Relaxed crystal structures

CdPtF6 (R-3), relaxed in PBE:
{"group": "R-3", "cell": {"a": 5.335, "c": 14.652}, "sites": [["Cd", "3a", 0, 0, 0], ["Pt", "3b", 0, 0, 0.5], ["F", "18f", 0.0047, 0.3016, 0.5781]]}

TlCdF3 (I4/mcm), relaxed in PBE:
{"group": "I4/mcm", "cell": {"a": 6.278, "c": 9.053}, "sites": [["Tl", "4b", 0, 0.5, 0.25], ["Cd", "4c", 0, 0, 0], ["F", "4a", 0, 0, 0.25], ["F", "8h", 0.2009, 0.7009, 0]]}

Pb2CdF6 (P-3m1), relaxed in PBE:
{"group": "P-3m1", "cell": {"a": 4.153, "c": 10.004}, "sites": [["Cd", "1a", 0, 0, 0], ["Pb", "2d", "1/3", "2/3", 0.3202], ["F", "2c", 0, 0, 0.2266], ["F", "2d", "1/3", "2/3", 0.0697], ["F", "2d", "1/3", "2/3", 0.5914]]}

Hg2CdF4 (R-3m), relaxed in PBE:
{"group": "R-3m", "cell": {"a": 4.189, "c": 25.645}, "sites": [["Cd", "3a", 0, 0, 0], ["Hg", "6c", 0, 0, 0.4498], ["F", "6c", 0, 0, 0.0849], ["F", "6c", 0, 0, 0.3616]]}

HgCdF4 (I41/amd), relaxed in PBE:
{"group": "I4_1/amd", "origin": 2, "cell": {"a": 5.568, "c": 11.111}, "sites": [["Cd", "4a", 0, 0.75, 0.125], ["Hg", "4b", 0, 0.25, 0.375], ["F", "16f", 0.2418, 0, 0]]}

Tl2PtF6 (P-3m1), relaxed in PBE:
{"group": "P-3m1", "cell": {"a": 6.101, "c": 5.039}, "sites": [["Pt", "1a", 0, 0, 0], ["Tl", "2d", "1/3", "2/3", 0.7225], ["F", "6i", 0.1566, 0.8434, 0.2121]]}

LuCdF5 (P63/mmc), relaxed in PBE:
{"group": "P6_3/mmc", "cell": {"a": 3.875, "c": 14.607}, "sites": [["Lu", "2a", 0, 0, 0], ["Cd", "2c", "1/3", "2/3", 0.25], ["F", "2d", "1/3", "2/3", 0.75], ["F", "4e", 0, 0, 0.1466], ["F", "4f", "1/3", "2/3", 0.0354]]}

Pb2CdF6 (P21/c), relaxed in PBE:
{"group": "P2_1/c", "cell": {"a": 9.233, "b": 5.864, "c": 5.912, "beta": 106.24}, "sites": [["Cd", "2a", 0, 0, 0], ["Pb", "4e", 0.3269, 0.5051, 0.1852], ["F", "4e", 0.1891, 0.1921, -0.0581], ["F", "4e", 0.8704, 0.2815, 0.1792], ["F", "4e", 0.5007, 0.2493, 0.4873]]}
